Relaxed structures from a DFT study of these cases:
- Ru (P63/mmc)
- pseudomorphic Ru on Ir(110)

They can include metastable forms and reference structures, such as a clean host or a free molecule. Learned potentials proposed many of the starting structures, and made any amorphous part.

Whole layers (Ir11Ru, net moment 1.2 μB), relaxed in r2SCAN+rVV10 with the first 3 atoms held:
12
Lattice="2.7111 0 0 0 3.834 0 0 0 35.6" pbc="T T F"
Ir 0 0 2
Ir 1.355 1.917 3.355
Ir 0 0 4.711
Ir 1.355 1.917 6.071
Ir 0 0 7.405
Ir 1.355 1.917 8.753
Ir 0 0 10.127
Ir 1.355 1.917 11.49
Ir 0 0 12.825
Ir 1.355 1.917 14.182
Ir 0 0 15.618
Ru 1.355 1.917 16.749

Whole layers (Ir11Ru), relaxed in PBEsol with the first 3 atoms held:
12
Lattice="2.7085 0 0 0 3.8304 0 0 0 35.5665" pbc="T T F"
Ir 0 0 1.998
Ir 1.354 1.915 3.352
Ir 0 0 4.707
Ir 1.354 1.915 6.06
Ir 0 0 7.394
Ir 1.354 1.915 8.742
Ir 0 0 10.113
Ir 1.354 1.915 11.474
Ir 0 0 12.809
Ir 1.354 1.915 14.161
Ir 0 0 15.603
Ru 1.354 1.915 16.719

Whole layers (Ir11Ru), relaxed in rev-vdW-DF2 with the first 3 atoms held:
12
Lattice="2.7288 0 0 0 3.8591 0 0 0 35.8332" pbc="T T F"
Ir 0 0 2.013
Ir 1.364 1.93 3.377
Ir 0 0 4.742
Ir 1.364 1.93 6.108
Ir 0 0 7.45
Ir 1.364 1.93 8.808
Ir 0 0 10.189
Ir 1.364 1.93 11.562
Ir 0 0 12.905
Ir 1.364 1.93 14.268
Ir 0 0 15.726
Ru 1.364 1.93 16.85

Whole layers (Ir11Ru, net moment 0.4 μB), relaxed in RPBE with the first 3 atoms held:
12
Lattice="2.7481 0 0 0 3.8864 0 0 0 36.0866" pbc="T T F"
Ir 0 0 2.027
Ir 1.374 1.943 3.401
Ir 0 0 4.775
Ir 1.374 1.943 6.153
Ir 0 0 7.503
Ir 1.374 1.943 8.87
Ir 0 0 10.263
Ir 1.374 1.943 11.646
Ir 0 0 12.996
Ir 1.374 1.943 14.372
Ir 0 0 15.84
Ru 1.374 1.943 16.969

Whole layers (Ir11Ru2, net moment 0.1 μB), relaxed in r2SCAN+rVV10 with the first 3 atoms held:
13
Lattice="2.7111 0 0 0 3.834 0 0 0 35.6" pbc="T T F"
Ir 0 0 2
Ir 1.355 1.917 3.355
Ir 0 0 4.711
Ir 1.356 1.917 6.069
Ir 0 0 7.391
Ir 1.356 1.917 8.768
Ir 0 0 10.107
Ir 1.356 1.917 11.475
Ir 0 0 12.852
Ir 1.355 1.917 14.186
Ir 2.711 0 15.54
Ru 1.355 1.917 16.949
Ru 2.71 0 18.073

Whole layers (Ir11Ru2), relaxed in PBEsol with the first 3 atoms held:
13
Lattice="2.7085 0 0 0 3.8304 0 0 0 35.5665" pbc="T T F"
Ir 0 0 1.998
Ir 1.354 1.915 3.352
Ir 0 0 4.707
Ir 1.355 1.915 6.06
Ir 0.001 0 7.383
Ir 1.355 1.915 8.756
Ir 0.001 0 10.095
Ir 1.355 1.915 11.462
Ir 0 0 12.835
Ir 1.354 1.915 14.17
Ir 2.708 0 15.522
Ru 1.353 1.915 16.923
Ru 2.706 0 18.047

Whole layers (Ir11Ru2), relaxed in rev-vdW-DF2 with the first 3 atoms held:
13
Lattice="2.7288 0 0 0 3.8591 0 0 0 35.8332" pbc="T T F"
Ir 0 0 2.013
Ir 1.364 1.93 3.377
Ir 0 0 4.742
Ir 1.364 1.93 6.107
Ir 2.728 0 7.438
Ir 1.364 1.93 8.824
Ir 2.728 0 10.172
Ir 1.363 1.93 11.549
Ir 2.727 0 12.933
Ir 1.363 1.93 14.277
Ir 2.727 0 15.64
Ru 1.364 1.93 17.052
Ru 2.728 0 18.186

Whole layers (Ir11Ru2), relaxed in RPBE with the first 3 atoms held:
13
Lattice="2.7481 0 0 0 3.8864 0 0 0 36.0866" pbc="T T F"
Ir 0 0 2.027
Ir 1.374 1.943 3.401
Ir 0 0 4.775
Ir 1.374 1.943 6.152
Ir 2.748 0 7.49
Ir 1.373 1.943 8.886
Ir 2.747 0 10.243
Ir 1.373 1.943 11.631
Ir 2.747 0 13.026
Ir 1.373 1.943 14.377
Ir 2.747 0 15.752
Ru 1.374 1.943 17.177
Ru 0 0 18.317

Whole layers (Ir11Ru2), relaxed in r2SCAN+rVV10 with the first 3 atoms held:
13
Lattice="2.7111 0 0 0 3.834 0 0 0 35.6" pbc="T T F"
Ir 0 0 2
Ir 1.355 1.917 3.355
Ir 0 0 4.711
Ir 1.356 1.917 6.069
Ir 0.001 0 7.39
Ir 1.357 1.917 8.768
Ir 0.001 0 10.107
Ir 1.357 1.917 11.475
Ir 0.002 0 12.852
Ir 1.358 1.917 14.186
Ir 0.002 0 15.54
Ru 1.359 1.917 16.95
Ru 0.003 0 18.073

Whole layers (Ir11Ru2), relaxed in r2SCAN+rVV10 with the first 3 atoms held:
13
Lattice="2.7111 0 0 0 3.834 0 0 0 35.6" pbc="T T F"
Ir 0 0 2
Ir 1.355 1.917 3.355
Ir 0 0 4.711
Ir 1.355 1.917 6.073
Ir 0 0 7.391
Ir 1.355 1.917 8.768
Ir 0 0 10.122
Ir 1.355 1.917 11.465
Ir 0 0 12.841
Ir 1.355 1.917 14.174
Ir 0 0 15.531
Ru 1.355 1.917 16.884
Ru 1.355 0 18.203

Whole layers (Ir11Ru2, net moment 0.1 μB), relaxed in r2SCAN+rVV10 with the first 3 atoms held:
13
Lattice="2.7111 0 0 0 3.834 0 0 0 35.6" pbc="T T F"
Ir 0 0 2
Ir 1.355 1.917 3.355
Ir 0 0 4.711
Ir 1.355 1.917 6.077
Ir 0 0 7.391
Ir 1.355 1.917 8.776
Ir 0 0 10.116
Ir 1.355 1.917 11.468
Ir 0 0 12.835
Ir 1.355 1.917 14.191
Ir 0 0 15.477
Ru 0 1.917 17.14
Ru 1.355 0 18.053

Whole layers (Ir11Ru2), relaxed in r2SCAN+rVV10 with the first 3 atoms held:
13
Lattice="2.7111 0 0 0 3.834 0 0 0 35.6" pbc="T T F"
Ir 0 0 2
Ir 1.355 1.917 3.355
Ir 0 0 4.711
Ir 1.355 1.917 6.079
Ir 0 0 7.389
Ir 1.355 1.917 8.779
Ir 0 0 10.118
Ir 1.355 1.917 11.468
Ir 0 0 12.831
Ir 1.355 1.917 14.2
Ir 0 0 15.455
Ru 0 1.917 17.232
Ru 0 0 18.454

Whole layers (Ir11Ru3, net moment 0.4 μB), relaxed in r2SCAN+rVV10 with the first 3 atoms held:
14
Lattice="2.7111 0 0 0 3.834 0 0 0 35.6" pbc="T T F"
Ir 0 0 2
Ir 1.355 1.917 3.355
Ir 0 0 4.711
Ir 1.355 1.917 6.076
Ir 0 0 7.389
Ir 1.355 1.917 8.764
Ir 2.711 0 10.12
Ir 1.355 1.917 11.46
Ir 2.71 0 12.843
Ir 1.355 1.917 14.198
Ir 2.71 0 15.553
Ru 1.355 1.917 16.884
Ru 2.71 0 18.259
Ru 1.355 1.917 19.379

Whole layers (Ir11Ru3), relaxed in PBEsol with the first 3 atoms held:
14
Lattice="2.7085 0 0 0 3.8304 0 0 0 35.5665" pbc="T T F"
Ir 0 0 1.998
Ir 1.354 1.915 3.352
Ir 0 0 4.707
Ir 1.355 1.915 6.066
Ir 0.001 0 7.382
Ir 1.356 1.915 8.754
Ir 0.001 0 10.107
Ir 1.354 1.915 11.448
Ir 2.708 0 12.829
Ir 1.352 1.915 14.181
Ir 2.706 0 15.536
Ru 1.352 1.915 16.864
Ru 2.707 0 18.231
Ru 1.352 1.915 19.354

Whole layers (Ir11Ru3), relaxed in rev-vdW-DF2 with the first 3 atoms held:
14
Lattice="2.7288 0 0 0 3.8591 0 0 0 35.8332" pbc="T T F"
Ir 0 0 2.013
Ir 1.364 1.93 3.377
Ir 0 0 4.742
Ir 1.365 1.93 6.114
Ir 0.001 0 7.438
Ir 1.366 1.93 8.82
Ir 0.002 0 10.184
Ir 1.366 1.93 11.534
Ir 0.001 0 12.927
Ir 1.365 1.93 14.29
Ir 0 0 15.654
Ru 1.365 1.93 16.992
Ru 0.001 0 18.367
Ru 1.366 1.93 19.502

Whole layers (Ir11Ru3), relaxed in RPBE with the first 3 atoms held:
14
Lattice="2.7481 0 0 0 3.8864 0 0 0 36.0866" pbc="T T F"
Ir 0 0 2.027
Ir 1.374 1.943 3.401
Ir 0 0 4.775
Ir 1.375 1.943 6.159
Ir 0.001 0 7.489
Ir 1.376 1.943 8.883
Ir 0.003 0 10.257
Ir 1.377 1.943 11.615
Ir 0.004 0 13.019
Ir 1.378 1.943 14.391
Ir 0.005 0 15.764
Ru 1.379 1.943 17.115
Ru 0.005 0 18.504
Ru 1.379 1.943 19.644

Whole layers (Ir11Ru3, net moment 0.6 μB), relaxed in r2SCAN+rVV10 with the first 3 atoms held:
14
Lattice="2.7111 0 0 0 3.834 0 0 0 35.6" pbc="T T F"
Ir 0 0 2
Ir 1.355 1.917 3.355
Ir 0 0 4.711
Ir 1.355 1.917 6.074
Ir 2.71 0 7.394
Ir 1.355 1.917 8.76
Ir 2.71 0 10.125
Ir 1.354 1.917 11.473
Ir 2.71 0 12.838
Ir 1.354 1.917 14.204
Ir 2.709 0 15.544
Ru 1.354 1.917 16.864
Ru 2.709 0 18.201
Ru 2.709 1.917 19.51

Whole layers (Ir11Ru3), relaxed in r2SCAN+rVV10 with the first 3 atoms held:
14
Lattice="2.7111 0 0 0 3.834 0 0 0 35.6" pbc="T T F"
Ir 0 0 2
Ir 1.355 1.917 3.355
Ir 0 0 4.711
Ir 1.355 1.917 6.077
Ir 0 0 7.396
Ir 1.355 1.917 8.76
Ir 0 0 10.138
Ir 1.355 1.917 11.468
Ir 0 0 12.843
Ir 1.355 1.917 14.191
Ir 0 0 15.565
Ru 1.355 1.917 16.793
Ru 1.355 0 18.506
Ru 1.355 1.917 19.731

Whole layers (Ir11Ru3), relaxed in r2SCAN+rVV10 with the first 3 atoms held:
14
Lattice="2.7111 0 0 0 3.834 0 0 0 35.6" pbc="T T F"
Ir 0 0 2
Ir 1.355 1.917 3.355
Ir 0 0 4.711
Ir 1.356 1.917 6.076
Ir 0.001 0 7.39
Ir 1.357 1.917 8.764
Ir 0.002 0 10.121
Ir 1.358 1.917 11.46
Ir 0.004 0 12.845
Ir 1.359 1.917 14.199
Ir 0.004 0 15.554
Ru 1.359 1.917 16.884
Ru 0.004 0 18.262
Ru 1.36 1.917 19.38

Whole layers (Ir11Ru3, net moment 2.1 μB), relaxed in r2SCAN+rVV10 with the first 3 atoms held:
14
Lattice="2.7111 0 0 0 3.834 0 0 0 35.6" pbc="T T F"
Ir 0 0 2
Ir 1.355 1.917 3.355
Ir 0 0 4.711
Ir 1.355 1.917 6.077
Ir 0 0 7.392
Ir 1.355 1.917 8.774
Ir 0 0 10.117
Ir 1.355 1.917 11.471
Ir 0 0 12.829
Ir 1.355 1.917 14.206
Ir 0 0 15.465
Ru 0 1.917 17.123
Ru 1.355 0 17.971
Ru 1.355 1.917 19.483

Whole layers (Ir11Ru3, net moment 1 μB), relaxed in r2SCAN+rVV10 with the first 3 atoms held:
14
Lattice="2.7111 0 0 0 3.834 0 0 0 35.6" pbc="T T F"
Ir 0 0 2
Ir 1.355 1.917 3.355
Ir 0 0 4.711
Ir 1.355 1.917 6.076
Ir 0 0 7.389
Ir 1.355 1.917 8.774
Ir 0 0 10.114
Ir 1.355 1.917 11.475
Ir 0 0 12.825
Ir 1.355 1.917 14.221
Ir 0 0 15.449
Ru 0 1.917 17.037
Ru 0 0 18.613
Ru 1.355 1.917 19.421

Whole layers (Ir11Ru3, net moment 1.5 μB), relaxed in r2SCAN+rVV10 with the first 3 atoms held:
14
Lattice="2.7111 0 0 0 3.834 0 0 0 35.6" pbc="T T F"
Ir 0 0 2
Ir 1.355 1.917 3.355
Ir 0 0 4.711
Ir 1.355 1.917 6.076
Ir 0 0 7.393
Ir 1.355 1.917 8.773
Ir 0 0 10.114
Ir 1.355 1.917 11.47
Ir 0 0 12.816
Ir 1.355 1.917 14.206
Ir 0 0 15.475
Ru 0 1.917 17.039
Ru 0 0 18.824
Ru 0 1.917 20.037

Whole layers (Ir11Ru), relaxed in r2SCAN+rVV10 with the first 3 atoms held:
12
Lattice="2.7111 0 0 0 3.834 0 0 0 35.6" pbc="T T F"
Ir 0 0 2
Ir 1.355 1.917 3.355
Ir 0 0 4.711
Ir 1.355 1.917 6.07
Ir 0 0 7.4
Ir 1.355 1.917 8.756
Ir 0 0 10.127
Ir 1.355 1.917 11.496
Ir 0 0 12.829
Ir 1.355 1.917 14.18
Ru 0 0 15.559
Ir 1.355 1.917 16.743

Whole layers (Ir11Ru), relaxed in PBEsol with the first 3 atoms held:
12
Lattice="2.7085 0 0 0 3.8304 0 0 0 35.5665" pbc="T T F"
Ir 0 0 1.998
Ir 1.354 1.915 3.352
Ir 0 0 4.707
Ir 1.354 1.915 6.06
Ir 0 0 7.391
Ir 1.354 1.915 8.748
Ir 0 0 10.112
Ir 1.354 1.915 11.481
Ir 0 0 12.817
Ir 1.354 1.915 14.159
Ru 0 0 15.542
Ir 1.354 1.915 16.719

Whole layers (Ir11Ru), relaxed in rev-vdW-DF2 with the first 3 atoms held:
12
Lattice="2.7288 0 0 0 3.8591 0 0 0 35.8332" pbc="T T F"
Ir 0 0 2.013
Ir 1.364 1.93 3.377
Ir 0 0 4.742
Ir 1.364 1.93 6.107
Ir 0 0 7.447
Ir 1.364 1.93 8.813
Ir 0 0 10.187
Ir 1.364 1.93 11.566
Ir 0 0 12.911
Ir 1.364 1.93 14.266
Ru 0 0 15.655
Ir 1.364 1.93 16.847

Whole layers (Ir11Ru), relaxed in RPBE with the first 3 atoms held:
12
Lattice="2.7481 0 0 0 3.8864 0 0 0 36.0866" pbc="T T F"
Ir 0 0 2.027
Ir 1.374 1.943 3.401
Ir 0 0 4.775
Ir 1.374 1.943 6.152
Ir 0 0 7.5
Ir 1.374 1.943 8.876
Ir 0 0 10.262
Ir 1.374 1.943 11.652
Ir 0 0 13.003
Ir 1.375 1.943 14.369
Ru 0.002 0 15.772
Ir 1.376 1.943 16.967
